Relaxed crystal structures

RuNb2O7 (P63/mmc), relaxed in r2SCAN+rVV10:
{"group": "P6_3/mmc", "cell": {"a": 3.487, "c": 19.086}, "sites": [["Ru", "2a", 0, 0, 0], ["Nb", "4f", "1/3", "2/3", 0.1501], ["O", "2c", "1/3", "2/3", 0.25], ["O", "4e", 0, 0, 0.1082], ["O", "4f", "1/3", "2/3", 0.0346], ["O", "4f", "1/3", "2/3", 0.6679]]}

RuNb2O7 (C2/c), relaxed in r2SCAN+rVV10:
{"group": "C2/c", "cell": {"a": 17.419, "b": 4.788, "c": 5.483, "beta": 90.35}, "sites": [["Ru", "4c", 0.25, 0.25, 0], ["Nb", "8f", 0.4013, 0.2426, 0.6669], ["O", "8f", 0.2903, 0.5666, 0.1954], ["O", "8f", 0.353, 0.0673, -0.0017], ["O", "8f", 0.424, 0.5584, 0.8965], ["O", "4e", 0, 0.5929, 0.75]]}

RuNb2O7 (C2/m), relaxed in r2SCAN+rVV10:
{"group": "C2/m", "cell": {"a": 20.522, "b": 3.785, "c": 11.964, "beta": 120.54}, "sites": [["Ru", "2a", 0, 0, 0], ["Ru", "4i", 0.9263, 0, 0.3913], ["Nb", "4i", 0.1063, 0, 0.3626], ["Nb", "4i", 0.8252, 0, 0.0259], ["Nb", "4i", 0.2903, 0, 0.3558], ["O", "4i", 0.0517, 0, 0.1921], ["O", "4i", 0.9039, 0, -0.0001], ["O", "4i", 0.8763, 0, 0.2057], ["O", "4i", 0.2464, 0, 0.1859], ["O", "4i", 0.0274, 0, 0.4107], ["O", "4i", 0.2097, 0, 0.3809], ["O", "2b", 0, 0.5, 0], ["O", "4i", 0.6295, 0, 0.4178], ["O", "4i", 0.2925, 0, 0.0016], ["O", "4i", 0.41, 0, 0.3908], ["O", "4i", 0.8259, 0, 0.4009]]}

RuNb2O7 (Pnna), relaxed in r2SCAN+rVV10:
{"group": "Pnna", "cell": {"a": 5.611, "b": 17.434, "c": 4.7}, "sites": [["Ru", "4d", 0.4996, 0.25, 0.25], ["Nb", "8e", 0.1853, 0.0988, 0.246], ["O", "8e", 0.7346, 0.205, 0.5209], ["O", "8e", 0.4913, 0.151, 0.0382], ["O", "8e", 0.4369, 0.0727, 0.5311], ["O", "4c", 0.25, 0, 0.0818]]}

RuNb2O7 (P21/c), relaxed in r2SCAN+rVV10:
{"group": "P2_1/c", "cell": {"a": 34.833, "b": 4.765, "c": 5.484, "beta": 90.74}, "sites": [["Ru", "4e", 0.0355, -0.0017, 0.8356], ["Ru", "4e", 0.1061, 0.0049, 0.5085], ["Nb", "4e", 0.1825, 0.9908, 0.1801], ["Nb", "4e", 0.2812, 0.9872, 0.3536], ["Nb", "4e", 0.3612, 0.0128, 0.0008], ["Nb", "4e", 0.46, 0.0127, 0.1764], ["O", "4e", 0.0152, 0.6883, 0.6353], ["O", "4e", 0.0558, 0.3099, 0.0332], ["O", "4e", 0.0864, 0.6909, 0.3088], ["O", "4e", 0.127, 0.3148, 0.7095], ["O", "4e", 0.1578, 0.8159, 0.5071], ["O", "4e", 0.1939, 0.3065, 0.4122], ["O", "4e", 0.2318, 0.84, 0.2657], ["O", "4e", 0.2703, 0.3102, 0.1224], ["O", "4e", 0.3057, 0.8254, 0.0193], ["O", "4e", 0.3367, 0.1746, 0.3352], ["O", "4e", 0.3721, 0.6897, 0.232], ["O", "4e", 0.4106, 0.1593, 0.0886], ["O", "4e", 0.4491, 0.6897, 0.9453], ["O", "4e", 0.4845, 0.1746, 0.8421]]}

RuNb2O7 (P21/c), relaxed in r2SCAN+rVV10:
{"group": "P2_1/c", "cell": {"a": 17.302, "b": 4.795, "c": 5.496, "beta": 89.71}, "sites": [["Ru", "4e", 0.0684, 0.0071, 0.8534], ["Nb", "4e", 0.2214, 0.9916, 0.5159], ["Nb", "4e", 0.4199, 0.9881, 0.6824], ["O", "4e", 0.0315, 0.8029, 0.1519], ["O", "4e", 0.1106, 0.3167, 0.0531], ["O", "4e", 0.1723, 0.8177, 0.8499], ["O", "4e", 0.2446, 0.3069, 0.7483], ["O", "4e", 0.3205, 0.8426, 0.5995], ["O", "4e", 0.398, 0.3093, 0.4509], ["O", "4e", 0.4688, 0.8247, 0.3443]]}

RuNb2O7 (C2221), relaxed in r2SCAN+rVV10:
{"group": "C222_1", "cell": {"a": 20.882, "b": 4.725, "c": 4.636}, "sites": [["Ru", "4a", 0.2159, 0.5, 0], ["Nb", "4a", 0.0627, 0.5, 0], ["Nb", "4a", 0.3643, 0.5, 0], ["O", "4b", 0, 0.3389, 0.25], ["O", "8c", 0.0772, 0.8096, 0.263], ["O", "8c", 0.1432, 0.3118, 0.213], ["O", "8c", 0.2135, 0.8044, 0.2906]]}

RuNb2O7 (P21212), relaxed in r2SCAN+rVV10:
{"group": "P2_12_12", "cell": {"a": 4.733, "b": 4.636, "c": 41.592}, "sites": [["Ru", "2a", 0, 0, 0.9819], ["Ru", "2a", 0, 0, 0.0535], ["Ru", "2a", 0, 0, 0.912], ["Ru", "2a", 0, 0, 0.1222], ["Nb", "2a", 0, 0, 0.8377], ["Nb", "2a", 0, 0, 0.1993], ["Nb", "2b", 0, 0.5, 0.2621], ["Nb", "2b", 0, 0.5, 0.7008], ["Nb", "2b", 0, 0.5, 0.3417], ["Nb", "2b", 0, 0.5, 0.6212], ["Nb", "2a", 0, 0, 0.5583], ["Nb", "2a", 0, 0, 0.4787], ["O", "4c", 0.8041, 0.2037, 0.0176], ["O", "4c", 0.2995, 0.2913, 0.053], ["O", "4c", 0.7977, 0.2123, 0.0881], ["O", "4c", 0.3044, 0.2924, 0.1237], ["O", "4c", 0.8125, 0.2103, 0.1587], ["O", "4c", 0.3086, 0.264, 0.1918], ["O", "4c", 0.8387, 0.25, 0.2307], ["O", "4c", 0.31, 0.2375, 0.2699], ["O", "4c", 0.817, 0.286, 0.3023], ["O", "4c", 0.3171, 0.2141, 0.3386], ["O", "4c", 0.8103, 0.2624, 0.371], ["O", "4c", 0.3394, 0.25, 0.4102], ["O", "4c", 0.8103, 0.2377, 0.4494], ["O", "4c", 0.3171, 0.2859, 0.4819]]}

RuNb2O7 (P1), relaxed in r2SCAN+rVV10:
{"group": "P1", "cell": {"a": 9.119, "b": 4.779, "c": 5.47, "alpha": 89.98, "beta": 90.58, "gamma": 74.93}, "sites": [["Ru", "1a", 0.5, 0, 0], ["Ru", "1a", 0.7868, 0.8633, 0.6978], ["Nb", "1a", 0.5007, 0.5098, 0.5031], ["Nb", "1a", 0.8085, 0.3462, 0.1883], ["Nb", "1a", 0.1954, 0.1482, 0.3192], ["Nb", "1a", 0.182, 0.6349, 0.8189], ["O", "1a", 0.5736, 0.2767, 0.2023], ["O", "1a", 0.5794, 0.1364, 0.6983], ["O", "1a", 0.4253, 0.7177, 0.8031], ["O", "1a", 0.415, 0.8644, 0.3039], ["O", "1a", 0.7059, 0.7109, 1.0042], ["O", "1a", 0.6983, 0.5825, 0.4995], ["O", "1a", 0.2934, 0.2815, -0.0041], ["O", "1a", 0.2943, 0.4206, 0.4998], ["O", "1a", 0.8476, 0.1282, 0.9154], ["O", "1a", 0.8412, 0.0215, 0.4186], ["O", "1a", 0.1504, 0.8625, 0.0977], ["O", "1a", 0.155, 0.9772, 0.599], ["O", "1a", -0.0066, 0.597, 0.7483], ["O", "1a", 0.0034, 0.4101, 0.2466]]}

RuNb2O7 (P21), relaxed in r2SCAN+rVV10:
{"group": "P2_1", "cell": {"a": 7.642, "b": 4.736, "c": 7.589, "beta": 121.05}, "sites": [["Ru", "2a", 0.8754, 0, 0.2974], ["Nb", "2a", 0.3855, 0.0109, 0.1054], ["Nb", "2a", 0.7258, 0.0241, 0.6104], ["O", "2a", 0.2456, 0.2506, 0.1924], ["O", "2a", 0.0905, 0.2688, 0.4689], ["O", "2a", 0.9442, 0.2613, 0.7433], ["O", "2a", 0.801, 0.2533, 0.0653], ["O", "2a", 0.6634, 0.1846, 0.3345], ["O", "2a", 0.5308, 0.2751, 0.6222], ["O", "2a", 0.3811, 0.2755, 0.9045]]}

Nb2O5 (C2221), relaxed in r2SCAN+rVV10:
{"group": "C222_1", "cell": {"a": 14.788, "b": 4.802, "c": 4.666}, "sites": [["Nb", "4a", 0.0886, 0.5, 0], ["Nb", "4a", 0.3104, 0.5, 0], ["O", "4b", 0, 0.3435, 0.25], ["O", "8c", 0.109, 0.809, 0.2628], ["O", "8c", 0.1994, 0.3153, 0.2132]]}
